Relaxed point defects in Ba3As4 (Fdd2)

Each is one defect in a periodic cell, named by the atoms that it adds and removes. Nearby atoms may have rearranged, and its site needn't be the most stable one. Unless it was free, the lattice is the bulk crystal's, which may come from another functional.

One Ba vacancy (As32Ba23, charge -2), relaxed in r2SCAN+rVV10:
55
Lattice="0 0 12.6208 7.7098 -9.4108 6.3104 7.7098 9.4108 6.3104" pbc="T T T"
As 1.273 0.032 3.03
Ba 3.808 1.56 4.629
As 5.227 -1.481 4.672
As 5.158 4.699 4.684
As 6.409 -0.001 6.246
As 6.296 -6.066 6.268
Ba 3.832 -1.526 7.8
As 2.468 1.505 7.807
As 5.118 -4.627 7.863
Ba 7.72 -6.307 9.279
Ba 7.702 6.308 9.272
As 9.109 -3.207 9.42
As 1.262 0.018 9.393
Ba 7.706 -0.002 9.43
As 6.319 3.202 9.415
As 10.278 -4.68 10.997
As 5.245 -1.488 10.981
Ba 11.687 -1.53 10.995
Ba 3.734 1.525 10.992
As 10.186 1.484 10.975
As 5.137 4.682 10.985
Ba 11.523 4.748 11.018
Ba 7.733 -3.158 12.541
Ba 7.691 3.158 12.537
As 6.393 -6.203 12.59
As 6.409 -0.005 12.567
As 9.005 0.002 12.559
As 9.037 6.2 12.586
Ba 3.764 -1.545 14.045
Ba 11.66 1.556 14.039
As 5.168 -4.726 14.158
Ba 11.536 -4.711 14.169
As 12.878 -1.504 14.157
As 2.559 1.522 14.168
Ba 3.871 4.709 14.168
As 10.248 4.732 14.168
As 9.052 -3.251 15.737
Ba 7.702 0 15.727
As 14.147 -0.029 15.652
As 6.38 3.245 15.73
Ba 7.657 -6.328 15.809
Ba 7.761 6.326 15.808
Ba 11.61 -1.562 17.235
As 10.256 -4.7 17.318
As 10.198 1.482 17.284
Ba 11.593 4.655 17.331
Ba 7.732 -3.119 18.865
As 9.006 -0.004 18.854
Ba 15.409 -0.004 18.857
Ba 7.693 3.122 18.856
As 9.132 6.074 18.89
As 12.948 -1.501 20.43
Ba 11.586 1.528 20.415
As 10.299 4.643 20.493
As 14.144 -0.022 22.022

One Ba vacancy (As32Ba23, charge -1, atomic moments summing to 0.5 μB), relaxed in r2SCAN+rVV10:
55
Lattice="0 0 12.6208 7.7098 -9.4108 6.3104 7.7098 9.4108 6.3104" pbc="T T T"
As 1.282 0.018 3.022
Ba 3.818 -4.66 4.71
As 5.227 -1.479 4.672
Ba 3.827 1.554 4.66
As 5.145 4.687 4.682
As 6.415 -0.009 6.248
As 6.297 -6.075 6.281
Ba 3.832 -1.523 7.802
As 2.445 1.519 7.798
As 5.115 -4.622 7.863
Ba 7.7 -6.288 9.302
Ba 7.721 6.279 9.299
As 9.116 -3.194 9.419
As 1.262 0.029 9.39
Ba 7.701 0 9.429
As 6.3 3.186 9.408
As 10.277 -4.675 10.983
As 5.243 -1.484 10.982
Ba 11.665 -1.523 10.982
Ba 3.748 1.526 10.99
As 10.18 1.488 10.971
As 5.138 4.68 10.973
Ba 7.73 -3.157 12.544
Ba 7.692 3.158 12.539
As 6.397 -6.212 12.595
As 6.41 -0.009 12.569
As 9.001 0.007 12.556
As 9.028 6.204 12.597
Ba 3.786 -1.561 14.044
Ba 11.64 1.57 14.032
As 12.933 -1.512 14.144
As 5.17 -4.733 14.158
Ba 11.531 -4.74 14.159
As 2.508 1.52 14.166
As 10.248 4.739 14.167
As 14.143 -0.023 15.632
As 9.089 -3.232 15.723
Ba 7.706 -0.002 15.726
As 6.332 3.227 15.716
Ba 7.653 -6.316 15.811
Ba 7.772 6.317 15.823
As 10.268 -4.682 17.314
Ba 11.606 -1.55 17.27
As 10.198 1.484 17.286
Ba 11.596 4.652 17.332
Ba 7.728 -3.122 18.858
As 9.006 -0.002 18.856
Ba 15.415 -0.003 18.852
Ba 7.695 3.119 18.855
As 9.13 6.071 18.901
As 12.972 -1.51 20.426
Ba 11.585 1.526 20.416
Ba 11.578 -4.666 20.467
As 10.307 4.641 20.494
As 14.151 -0.032 22.021

One interstitial Ba atom (As32Ba25, charge +2), loosely relaxed in r2SCAN+rVV10:
57
Lattice="0 0 12.6208 7.7098 -9.4108 6.3104 7.7098 9.4108 6.3104" pbc="T T T"
As 1.309 -0.1 3.186
As 5.192 4.926 4.439
As 5.275 -1.383 4.648
Ba 3.905 1.604 4.606
Ba 3.932 -4.632 4.767
As 6.428 0.136 6.197
As 6.46 -6.092 6.337
Ba 0.192 0.21 6.304
Ba 4.006 -1.481 7.795
Ba 3.93 4.69 7.813
As 5.239 -4.617 7.881
As 2.59 1.527 7.881
Ba 7.681 -6.328 9.439
As 9.112 -3.188 9.374
Ba 7.864 0.063 9.363
As 6.406 3.288 9.444
Ba 7.796 6.263 9.425
As 1.437 0.047 9.482
Ba 3.979 1.527 10.948
As 10.428 -4.684 10.996
As 5.39 -1.499 10.954
As 10.306 1.569 11.01
As 5.129 4.758 10.986
Ba 4.015 -4.696 11.095
Ba 11.691 -1.436 11.059
As 6.541 -0.019 12.53
As 9.103 0.028 12.547
Ba 7.823 3.124 12.477
As 6.426 -6.199 12.628
Ba 7.836 -3.147 12.566
As 9.106 6.265 12.686
Ba 5.937 6.433 13.758
Ba 4.015 -1.589 14.129
Ba 11.635 1.614 14.109
As 5.244 -4.74 14.229
As 13.019 -1.474 14.157
As 2.454 1.292 14.188
As 10.382 4.724 14.2
As 6.344 3.483 15.472
As 9.083 -3.295 15.636
Ba 7.702 0.13 15.667
Ba 7.704 -6.355 15.769
As 14.157 -0.044 15.8
Ba 8.332 6.313 16.141
Ba 11.348 -1.498 17.059
As 10.286 -4.736 17.203
As 10.2 1.707 17.17
As 9.005 0.213 18.715
Ba 7.806 -3.021 18.767
Ba 7.698 3.261 18.801
Ba 7.691 -9.334 18.878
As 9.262 6.165 19.079
Ba 11.081 -5.215 20.351
Ba 11.617 1.483 20.441
As 10.608 -1.888 20.619
As 10.401 4.616 20.586
As 14.353 -0.246 21.864

One interstitial As atom (As33Ba24, charge +1), loosely relaxed in r2SCAN+rVV10:
57
Lattice="0 0 12.6208 7.7098 -9.4108 6.3104 7.7098 9.4108 6.3104" pbc="T T T"
As 1.298 -0.078 3.046
Ba 3.81 1.562 4.594
As 5.154 4.684 4.631
As 5.219 -1.465 4.666
As 6.402 0.008 6.237
As 6.316 -6.194 6.253
As 5.15 -4.726 7.836
Ba 3.899 -1.59 7.793
As 2.425 1.464 7.886
Ba 7.782 -6.281 9.293
As 9.077 -3.123 9.301
Ba 7.677 0.031 9.407
As 6.261 3.199 9.356
Ba 7.712 6.216 9.36
As 1.232 -0.073 9.453
As 10.285 -4.55 10.872
As 5.12 4.695 10.948
Ba 3.884 -4.698 10.974
As 5.223 -1.479 10.981
Ba 11.594 -1.524 10.961
As 10.184 1.495 10.971
Ba 3.819 1.562 10.996
Ba 11.562 4.704 11.003
As 6.335 -6.414 12.498
Ba 7.734 -3.129 12.531
As 8.991 0.011 12.539
Ba 7.676 3.144 12.503
Ba 7.768 9.21 12.527
As 8.785 -6.391 12.648
As 6.418 -0.008 12.555
As 9.113 6.15 12.579
As 5.138 -4.746 14.144
Ba 11.509 -4.645 14.12
Ba 3.908 -1.577 14.111
As 12.946 -1.493 14.148
As 2.495 1.436 14.122
Ba 11.545 1.54 14.106
As 10.281 4.675 14.154
As 9.064 -3.185 15.741
Ba 7.714 0.025 15.729
As 14.153 -0.022 15.718
As 6.311 3.196 15.675
Ba 7.727 6.198 15.695
Ba 7.664 -6.229 15.835
As 10.267 -4.67 17.293
Ba 11.575 -1.538 17.258
As 10.215 1.518 17.309
Ba 7.712 -3.126 18.833
Ba 7.675 3.144 18.826
As 8.989 0.024 18.857
As 9.138 6.154 18.885
Ba 7.695 9.373 18.906
Ba 11.562 -4.69 20.421
As 12.978 -1.512 20.463
Ba 11.521 1.498 20.456
As 10.304 4.674 20.453
As 14.146 -0.023 22.018

One interstitial As atom (As33Ba24, charge +3), loosely relaxed in r2SCAN+rVV10:
57
Lattice="0 0 12.6208 7.7098 -9.4108 6.3104 7.7098 9.4108 6.3104" pbc="T T T"
As 1.312 -0.092 3.01
Ba 3.813 1.482 4.592
As 5.196 4.587 4.64
As 5.263 -1.507 4.658
As 6.304 -6.197 6.244
As 6.416 -0.039 6.234
As 5.143 -4.717 7.821
Ba 3.892 -1.587 7.783
As 2.434 1.556 7.778
Ba 7.712 -6.336 9.267
As 9.068 -3.281 9.431
As 1.208 0.039 9.367
Ba 7.666 0.041 9.416
As 6.27 3.195 9.398
Ba 7.725 6.208 9.351
Ba 3.878 -4.69 10.955
As 10.389 -4.472 11.025
As 5.23 -1.473 10.968
Ba 11.631 -1.465 11.016
As 10.178 1.497 10.985
Ba 3.81 1.565 10.989
As 5.129 4.71 10.96
Ba 11.554 4.707 10.991
As 6.289 -6.415 12.502
As 8.733 -6.41 12.531
As 8.982 0.01 12.533
Ba 7.687 3.152 12.499
Ba 7.746 9.176 12.492
Ba 7.693 -3.112 12.564
As 6.408 0.001 12.55
As 9.118 6.16 12.572
As 5.112 -4.754 14.129
Ba 3.903 -1.572 14.094
As 12.952 -1.475 14.138
As 2.5 1.472 14.137
Ba 11.539 1.556 14.111
Ba 3.862 4.71 14.126
As 10.294 4.689 14.143
Ba 11.549 -4.621 14.166
Ba 7.736 -0.006 15.718
As 14.166 -0.041 15.7
As 6.318 3.169 15.674
Ba 7.768 6.221 15.672
Ba 7.636 -6.195 15.813
As 9.069 -3.185 15.774
As 10.262 -4.69 17.291
Ba 11.593 -1.534 17.263
As 10.178 1.525 17.317
Ba 7.725 -3.15 18.879
As 8.985 0.04 18.872
Ba 7.678 3.133 18.886
As 9.125 6.154 18.853
Ba 7.71 9.402 18.878
As 10.295 4.702 20.433
As 12.955 -1.517 20.481
Ba 11.494 1.506 20.494
As 14.141 -0.01 21.995

One interstitial As atom (As33Ba24, charge -1), loosely relaxed in r2SCAN+rVV10:
57
Lattice="0 0 12.6208 7.7098 -9.4108 6.3104 7.7098 9.4108 6.3104" pbc="T T T"
As 1.34 0.023 3.117
As 5.294 -1.475 4.644
Ba 3.924 1.606 4.636
As 5.333 4.693 4.701
As 6.372 -6.353 6.113
As 6.465 0.037 6.202
Ba 0.074 -0.001 6.288
As 5.156 -4.873 7.702
Ba 3.908 -1.565 7.718
Ba 3.896 4.707 7.84
As 2.559 1.499 7.862
Ba 7.713 -6.226 9.413
As 1.368 -0.002 9.414
Ba 7.629 0.065 9.409
As 6.376 3.244 9.428
Ba 7.789 6.266 9.375
As 9.106 -3.209 9.468
As 6.205 -2.94 9.605
As 10.396 -4.655 10.988
Ba 11.652 -1.565 10.953
As 5.056 -1.333 11.043
As 10.196 1.457 10.968
Ba 3.839 1.652 11.001
As 5.194 4.737 10.998
Ba 11.593 4.666 10.976
Ba 7.745 -3.171 12.522
As 9.025 -0.024 12.546
Ba 7.732 3.152 12.543
As 9.123 6.162 12.543
As 6.383 -6.285 12.61
Ba 0.065 -0.026 12.595
As 6.501 0.05 12.658
As 5.199 -4.731 14.122
Ba 11.569 1.495 14.089
As 10.295 4.663 14.102
Ba 3.934 -1.567 14.186
As 13.015 -1.501 14.16
As 2.543 1.482 14.158
Ba 3.935 4.717 14.229
Ba 7.754 -6.265 15.683
As 9.146 -3.214 15.73
Ba 7.793 -0.006 15.746
As 14.176 0 15.736
As 6.465 3.206 15.718
Ba 7.829 6.25 15.708
As 10.317 -4.663 17.33
Ba 11.647 -1.56 17.293
As 10.281 1.435 17.322
Ba 11.613 4.613 17.296
Ba 7.793 3.144 18.848
Ba 7.704 -3.171 18.881
As 9.036 -0.019 18.886
As 9.184 6.187 18.884
Ba 11.601 1.52 20.449
As 13.034 -1.51 20.455
As 10.339 4.707 20.459
As 14.204 -0.03 22.047

One interstitial As atom (As33Ba24, charge -3), loosely relaxed in r2SCAN+rVV10:
57
Lattice="0 0 12.6208 7.7098 -9.4108 6.3104 7.7098 9.4108 6.3104" pbc="T T T"
As 1.293 0.004 3.109
As 5.227 -1.478 4.729
Ba 3.848 1.555 4.684
As 5.162 4.697 4.729
Ba 3.903 -4.671 4.827
As 6.434 -6.185 6.302
As 6.389 0.032 6.282
As 2.476 1.469 7.836
Ba 3.932 -1.563 7.866
As 5.343 -4.71 7.952
As 6.441 3.064 9.275
Ba 7.801 -6.244 9.393
As 9.183 -3.168 9.427
As 1.283 0.026 9.436
Ba 7.768 0.011 9.447
Ba 7.678 6.269 9.407
Ba 3.83 1.601 10.942
As 5.209 4.568 10.858
Ba 3.872 -4.711 11.012
As 10.32 -4.685 11.02
Ba 11.621 -1.54 11.026
As 5.268 -1.431 11.022
As 10.245 1.525 11.017
Ba 7.749 -3.114 12.526
As 6.295 6.281 12.524
As 6.364 -6.159 12.587
Ba 0.056 0.02 12.621
As 6.446 0.043 12.612
As 9.035 0.041 12.586
Ba 7.702 3.218 12.591
As 9.038 6.239 12.658
Ba 3.905 -1.542 14.142
As 12.956 -1.442 14.13
Ba 11.599 1.641 14.127
Ba 3.899 4.695 14.133
As 5.169 -4.654 14.159
Ba 11.535 -4.717 14.232
As 2.569 1.467 14.157
As 10.366 4.804 14.178
Ba 7.684 -6.225 15.733
As 8.948 -3.157 15.676
As 14.128 0.062 15.71
Ba 7.687 6.282 15.685
Ba 7.738 0.009 15.791
As 6.344 3.171 15.788
Ba 11.559 -1.63 17.215
As 10.075 -4.656 17.268
As 10.279 1.473 17.34
Ba 7.745 3.146 18.849
Ba 7.745 -3.14 18.894
As 9.044 0.013 18.898
Ba 15.343 0.047 18.915
As 9.142 6.198 18.883
Ba 11.564 1.615 20.461
As 10.308 4.746 20.514
As 12.926 -1.37 20.558
As 14.112 0.153 22.21

One interstitial As atom (As33Ba24, charge +2, atomic moments summing to 0.5 μB), loosely relaxed in r2SCAN+rVV10:
57
Lattice="0 0 12.6208 7.7098 -9.4108 6.3104 7.7098 9.4108 6.3104" pbc="T T T"
As 1.308 -0.084 3.029
Ba 3.807 1.53 4.602
As 5.186 4.637 4.63
As 5.233 -1.481 4.664
As 6.312 -6.195 6.249
As 6.407 -0.014 6.237
As 5.147 -4.721 7.828
Ba 3.892 -1.587 7.784
As 2.423 1.509 7.819
Ba 7.755 -6.307 9.284
Ba 7.718 6.213 9.35
As 9.076 -3.198 9.362
As 1.218 -0.012 9.409
Ba 7.675 0.033 9.414
As 6.263 3.196 9.371
As 10.347 -4.519 10.936
Ba 3.879 -4.692 10.962
As 5.225 -1.474 10.974
Ba 11.623 -1.493 10.999
As 10.185 1.49 10.981
Ba 3.814 1.566 10.991
As 5.126 4.701 10.951
Ba 11.558 4.706 10.997
As 6.286 -6.433 12.495
As 8.987 0.007 12.54
Ba 7.686 3.146 12.491
Ba 7.755 9.193 12.508
As 8.729 -6.385 12.604
Ba 7.716 -3.124 12.552
As 6.413 -0.003 12.554
As 9.114 6.155 12.571
As 5.127 -4.754 14.133
Ba 11.521 -4.634 14.144
Ba 3.907 -1.577 14.102
As 12.952 -1.483 14.145
As 2.506 1.454 14.134
Ba 11.542 1.55 14.112
Ba 3.865 4.715 14.113
As 10.288 4.685 14.146
Ba 7.723 0.005 15.727
As 14.159 -0.026 15.71
As 6.326 3.185 15.673
Ba 7.755 6.214 15.681
Ba 7.654 -6.208 15.825
As 9.065 -3.182 15.763
As 10.266 -4.679 17.296
Ba 11.585 -1.54 17.263
As 10.197 1.51 17.317
Ba 7.716 -3.136 18.848
As 8.984 0.027 18.869
Ba 7.682 3.136 18.86
As 9.133 6.155 18.867
Ba 7.704 9.393 18.894
As 10.302 4.685 20.443
As 12.964 -1.515 20.479
Ba 11.499 1.497 20.476
As 14.142 -0.012 22.008

One interstitial As atom (As33Ba24, charge +4, atomic moments summing to 0.5 μB), loosely relaxed in r2SCAN+rVV10:
57
Lattice="0 0 12.6208 7.7098 -9.4108 6.3104 7.7098 9.4108 6.3104" pbc="T T T"
As 1.308 -0.08 3.002
Ba 3.81 1.482 4.601
As 5.187 4.576 4.628
As 5.262 -1.503 4.657
As 6.298 -6.203 6.245
As 6.415 -0.039 6.232
As 5.138 -4.719 7.816
Ba 3.894 -1.594 7.784
As 2.412 1.552 7.774
Ba 7.705 -6.318 9.264
As 9.052 -3.27 9.425
As 1.209 0.026 9.366
Ba 7.668 0.037 9.409
As 6.252 3.199 9.381
Ba 7.733 6.206 9.353
Ba 3.908 -4.681 10.944
As 10.375 -4.494 10.979
As 5.229 -1.47 10.975
Ba 11.629 -1.469 11.027
As 10.178 1.492 10.98
Ba 3.811 1.551 11.013
As 5.121 4.688 10.953
Ba 11.544 4.696 10.996
As 6.302 -6.456 12.493
As 6.414 0.011 12.542
As 8.984 0.015 12.53
Ba 7.692 3.153 12.5
Ba 7.743 9.169 12.498
As 8.736 -6.359 12.597
Ba 7.701 -3.094 12.561
As 9.116 6.161 12.575
As 5.133 -4.757 14.123
Ba 11.554 -4.605 14.148
Ba 3.931 -1.563 14.106
As 2.486 1.477 14.144
Ba 11.531 1.555 14.113
As 10.291 4.687 14.144
As 12.962 -1.487 14.159
Ba 7.73 0.011 15.715
As 14.163 -0.026 15.698
As 6.31 3.172 15.664
Ba 7.771 6.212 15.675
Ba 7.616 -6.221 15.838
As 9.066 -3.192 15.757
As 10.261 -4.669 17.267
Ba 11.606 -1.517 17.288
As 10.182 1.53 17.323
Ba 7.712 -3.152 18.871
As 8.981 0.047 18.869
Ba 7.679 3.135 18.88
As 9.165 6.168 18.89
Ba 11.567 -4.688 20.424
As 10.335 4.68 20.412
As 12.953 -1.524 20.492
Ba 11.492 1.491 20.502
As 14.139 -0.021 22.002
Ba 15.403 -0.005 25.182

Ba in place of one As atom (As31Ba25, charge +3), loosely relaxed in r2SCAN+rVV10:
56
Lattice="0 0 12.6208 7.7098 -9.4108 6.3104 7.7098 9.4108 6.3104" pbc="T T T"
Ba 0.063 0.013 0.072
As 1.335 0.012 3.192
As 5.127 -1.435 4.584
As 5.157 4.646 4.742
Ba 3.767 1.615 4.752
As 6.359 -0.074 6.196
As 6.294 -6.288 6.269
Ba 3.8 -1.655 7.743
As 5.111 -4.783 7.807
As 2.478 1.39 7.937
Ba 9.563 -1.725 9.083
Ba 7.147 0.664 9.233
Ba 7.695 -6.261 9.418
Ba 7.806 6.314 9.428
As 1.259 -0.091 9.482
As 6.224 3.481 9.48
As 5.676 -1.803 10.645
As 10.137 1.21 10.724
As 10.36 -4.508 10.835
Ba 3.879 -4.736 10.994
Ba 3.79 1.541 11.009
Ba 11.468 4.563 10.981
As 5.068 4.796 11.127
Ba 12.034 -1.631 11.439
As 6.507 -0.204 12.345
As 9.024 -0.202 12.384
Ba 7.692 3.042 12.525
As 6.356 -6.237 12.58
As 9.017 6.064 12.583
Ba 7.834 -3.321 12.683
Ba 7.653 9.331 12.686
Ba 3.938 -1.54 14.036
As 5.168 -4.718 14.145
Ba 11.508 1.486 14.121
As 10.229 4.59 14.132
Ba 11.465 -4.803 14.155
As 2.503 1.492 14.215
Ba 3.947 4.498 14.2
As 13.032 -1.446 14.364
Ba 7.673 -6.333 15.72
As 9.113 -3.244 15.734
Ba 7.669 0.006 15.667
Ba 7.734 6.199 15.709
As 6.355 3.168 15.794
As 14.192 0.073 15.874
Ba 11.566 -1.565 17.327
As 10.144 1.411 17.317
As 10.23 -4.703 17.383
Ba 7.463 -3.215 18.552
Ba 7.749 3.184 18.83
As 8.914 -0.073 18.869
As 9.141 6.215 18.87
Ba 11.576 1.605 20.362
As 10.308 4.747 20.453
As 12.766 -1.537 20.646
As 14.093 -0.005 22.124

Ba in place of one As atom (As31Ba25, charge +2, atomic moments summing to 0.5 μB), relaxed in r2SCAN+rVV10:
56
Lattice="0 0 12.6208 7.7098 -9.4108 6.3104 7.7098 9.4108 6.3104" pbc="T T T"
As 1.343 0.062 3.086
As 5.137 -1.513 4.727
Ba 3.864 1.588 4.725
As 5.124 4.766 4.713
Ba 7.357 -3.521 6.064
As 6.09 -6.411 6.162
As 6.509 -0.264 6.284
As 4.999 -4.863 7.785
As 2.488 1.528 7.846
Ba 3.827 -1.588 7.888
Ba 7.683 -6.215 9.336
As 9.044 -3.151 9.349
Ba 7.796 6.281 9.307
As 1.253 0.05 9.363
As 6.262 3.283 9.391
Ba 7.374 0.121 9.469
As 10.013 1.464 10.831
Ba 11.582 -1.476 10.943
As 10.262 -4.624 10.952
Ba 3.774 1.653 10.98
Ba 11.387 4.611 10.957
As 5.189 4.8 10.986
As 5.105 -1.438 11.077
Ba 7.716 -9.37 12.534
Ba 7.72 -3.052 12.517
As 8.921 0.045 12.509
Ba 0.115 0.052 12.512
Ba 7.634 3.181 12.537
As 6.452 -6.074 12.584
As 6.355 0.056 12.599
As 9.046 6.226 12.565
As 13.125 -1.476 13.963
As 5.212 -4.6 14.141
Ba 3.867 -1.517 14.143
As 10.175 4.695 14.123
Ba 11.517 -4.618 14.158
Ba 11.436 1.476 14.155
As 2.534 1.556 14.168
Ba 3.898 4.631 14.198
As 14.267 0.066 15.572
Ba 7.747 -6.179 15.664
Ba 7.708 6.299 15.725
As 9.124 -3.007 15.832
Ba 7.709 0.134 15.803
As 6.363 3.257 15.819
Ba 11.908 -1.485 16.889
Ba 11.541 4.559 17.291
As 10.327 -4.444 17.427
As 10.265 1.329 17.543
As 9.123 6.177 18.835
Ba 7.748 3.087 18.854
Ba 9.788 -1.277 19.443
As 12.906 -1.433 20.404
As 10.336 4.776 20.407
Ba 11.739 1.755 20.452
As 14.133 0.06 21.999

As in place of one Ba atom (As33Ba23, charge +1), relaxed in r2SCAN+rVV10:
56
Lattice="0 0 12.6208 7.7098 -9.4108 6.3104 7.7098 9.4108 6.3104" pbc="T T T"
As 1.241 -0.002 3.034
Ba 3.759 1.556 4.642
As 5.118 4.699 4.596
As 5.221 -1.453 4.685
Ba 3.91 -4.71 4.763
As 6.399 0.031 6.262
As 6.567 -6.161 6.538
Ba 3.852 -1.526 7.796
As 5.105 -4.625 7.935
As 2.471 1.503 7.859
As 7.959 -6.12 8.622
As 8.837 -3.759 9.304
As 1.275 -0.012 9.395
Ba 7.657 0.1 9.431
As 6.326 3.226 9.397
Ba 7.748 6.246 9.413
Ba 3.828 1.583 10.942
As 10.247 -4.761 11.009
Ba 11.611 -1.594 10.978
As 5.218 -1.457 11.011
As 10.253 1.461 11.028
As 5.145 4.703 10.98
Ba 3.936 -4.767 11.064
Ba 7.631 -9.215 12.537
Ba 7.678 -3.235 12.501
As 9.032 -0.069 12.543
Ba 7.718 3.133 12.529
As 6.438 -0.014 12.577
As 9.129 6.171 12.559
As 6.313 -6.163 12.73
Ba 11.552 -4.698 14.15
Ba 3.881 -1.556 14.122
As 2.122 1.801 14.15
Ba 3.879 4.73 14.121
As 12.941 -1.514 14.153
Ba 11.601 1.553 14.204
As 10.305 4.696 14.163
As 5.131 -4.679 14.269
Ba 7.737 6.244 15.645
As 9.08 -3.22 15.723
Ba 7.718 -0.015 15.741
As 14.158 -0.009 15.702
As 6.293 3.178 15.691
Ba 7.719 -6.28 15.752
As 10.28 -4.676 17.297
Ba 11.602 -1.541 17.27
As 10.188 1.493 17.326
Ba 7.74 -3.086 18.835
Ba 7.694 3.185 18.814
As 8.982 0.021 18.888
As 9.148 6.182 18.876
Ba 7.703 9.242 18.869
As 12.931 -1.464 20.449
Ba 11.524 1.576 20.466
As 10.267 4.731 20.53
As 14.125 -0.026 22.052

As in place of one Ba atom (As33Ba23, charge -1), relaxed in r2SCAN+rVV10:
56
Lattice="0 0 12.6208 7.7098 -9.4108 6.3104 7.7098 9.4108 6.3104" pbc="T T T"
As 1.2 -0.04 3.111
Ba 3.77 1.502 4.628
As 5.241 -1.488 4.657
As 5.116 4.625 4.673
As 6.504 -5.949 6.148
As 7.607 -8.078 6.241
As 6.392 0.013 6.235
Ba 3.875 -1.606 7.798
As 2.509 1.421 7.774
As 5.086 -4.693 7.914
Ba 3.842 4.689 7.861
Ba 7.716 6.213 9.336
Ba 7.623 -6.278 9.414
As 9.092 -3.222 9.439
As 1.321 -0.088 9.355
Ba 7.715 -0.002 9.436
As 6.309 3.163 9.416
Ba 3.756 1.506 10.929
As 10.256 -4.739 10.977
Ba 11.701 -1.571 11.02
As 5.254 -1.506 10.998
As 10.217 1.462 10.979
As 5.144 4.65 11.001
Ba 11.552 4.695 11.029
Ba 7.685 3.12 12.548
As 6.383 -6.219 12.602
Ba 7.739 -3.164 12.574
As 6.412 -0.025 12.581
As 9.024 -0.009 12.568
As 9.092 6.131 12.626
Ba 7.691 9.355 12.597
As 1.989 1.498 13.836
Ba 3.734 -1.549 14.036
Ba 11.76 1.484 13.992
As 5.184 -4.735 14.186
As 12.914 -1.612 14.229
As 10.237 4.619 14.214
Ba 7.771 -6.365 15.734
As 14.156 -0.107 15.725
Ba 7.734 -0.003 15.728
As 6.253 3.152 15.673
As 9.073 -3.239 15.752
Ba 7.748 6.261 15.815
As 10.275 -4.712 17.312
Ba 11.612 -1.571 17.271
As 10.224 1.498 17.279
Ba 11.587 4.652 17.367
Ba 7.685 3.124 18.845
Ba 7.805 -3.029 18.886
As 9.012 0.049 18.852
As 9.127 6.073 18.926
Ba 11.615 1.507 20.438
Ba 11.567 -4.643 20.459
As 12.966 -1.534 20.482
As 10.318 4.639 20.515
As 14.201 -0.068 22.07

As in place of one Ba atom (As33Ba23, charge -3), relaxed in r2SCAN+rVV10:
56
Lattice="0 0 12.6208 7.7098 -9.4108 6.3104 7.7098 9.4108 6.3104" pbc="T T T"
As 1.462 0.058 3.188
Ba 3.822 -4.624 4.701
As 5.275 -1.448 4.679
Ba 3.885 1.597 4.668
As 5.176 4.726 4.679
As 6.306 -6.007 6.257
As 6.453 0.019 6.261
Ba 3.853 -1.523 7.818
Ba 3.72 4.474 7.817
As 5.134 -4.599 7.875
As 2.452 1.445 7.862
Ba 7.809 -6.274 9.232
Ba 7.586 6.346 9.153
As 9.124 -3.191 9.393
Ba 7.714 0.025 9.438
As 6.326 3.195 9.389
As 1.241 -0.019 9.454
As 10.294 -4.703 10.936
Ba 11.628 -1.504 10.925
Ba 3.943 -4.747 11.027
As 5.272 -1.489 10.979
Ba 3.745 1.513 11.024
As 10.198 1.546 10.955
As 5.137 4.671 10.967
Ba 7.728 -9.386 12.548
As 9.02 0.053 12.537
Ba 7.709 3.197 12.51
As 6.471 -6.181 12.594
Ba 7.815 -3.118 12.554
As 6.398 0.026 12.569
As 9.059 6.24 12.592
As 14.085 -0.815 13.397
Ba 11.757 1.522 14.013
As 11.975 -1.815 14.105
Ba 3.82 -1.544 14.054
As 5.223 -4.723 14.159
As 2.658 1.531 14.232
Ba 3.919 4.723 14.155
As 10.271 4.735 14.159
Ba 7.767 0.031 15.718
As 14.4 0.057 15.657
As 6.423 3.263 15.738
Ba 7.648 -6.356 15.844
As 9.029 -3.294 15.774
Ba 7.775 6.325 15.807
Ba 11.613 -1.558 17.233
As 10.265 -4.723 17.333
As 10.246 1.518 17.305
Ba 7.752 -3.091 18.865
As 9.054 0.017 18.864
Ba 7.738 3.151 18.853
As 9.189 6.095 18.88
As 12.993 -1.52 20.364
Ba 11.628 1.551 20.42
As 10.323 4.664 20.493
As 14.141 -0.046 21.992

As in place of one Ba atom (As33Ba23, charge -2, atomic moments summing to 0.4 μB), relaxed in r2SCAN+rVV10:
56
Lattice="0 0 12.6208 7.7098 -9.4108 6.3104 7.7098 9.4108 6.3104" pbc="T T T"
As 1.481 0.076 3.194
Ba 3.841 -4.633 4.709
As 5.269 -1.456 4.687
Ba 3.9 1.605 4.679
As 5.172 4.74 4.68
Ba 0.03 0.033 6.245
As 6.304 -6.056 6.272
As 6.459 0.006 6.262
Ba 3.861 -1.53 7.815
Ba 3.718 4.48 7.816
As 5.133 -4.629 7.872
As 2.465 1.442 7.862
Ba 7.807 -6.268 9.247
Ba 7.684 6.306 9.269
As 9.113 -3.199 9.379
As 1.249 -0.019 9.449
Ba 7.707 0.038 9.433
As 6.322 3.202 9.388
Ba 11.587 -1.512 10.839
As 10.294 -4.696 10.935
As 5.14 4.693 10.948
Ba 3.92 -4.722 11.03
As 5.275 -1.479 10.986
Ba 3.742 1.519 11.022
As 10.195 1.545 10.974
Ba 7.804 -3.126 12.539
As 9.017 0.047 12.543
Ba 7.696 3.193 12.522
As 6.436 -6.177 12.589
As 6.414 0.026 12.57
As 9.064 6.224 12.585
As 14.124 -0.838 13.399
As 12.031 -1.788 14.027
Ba 3.827 -1.545 14.065
Ba 11.673 1.572 14.059
As 5.213 -4.711 14.161
As 2.66 1.529 14.226
Ba 3.919 4.719 14.153
As 10.263 4.741 14.165
As 14.427 0.04 15.642
Ba 7.739 0.029 15.724
As 6.421 3.272 15.745
Ba 7.651 -6.352 15.834
As 9.024 -3.285 15.758
Ba 7.769 6.328 15.8
Ba 11.608 -1.556 17.244
As 10.267 -4.705 17.319
As 10.244 1.504 17.295
Ba 7.728 3.144 18.85
Ba 7.748 -3.11 18.861
As 9.052 0.01 18.862
As 9.153 6.112 18.919
As 13.003 -1.51 20.348
Ba 11.627 1.547 20.412
As 10.323 4.651 20.495
As 14.147 -0.046 21.988
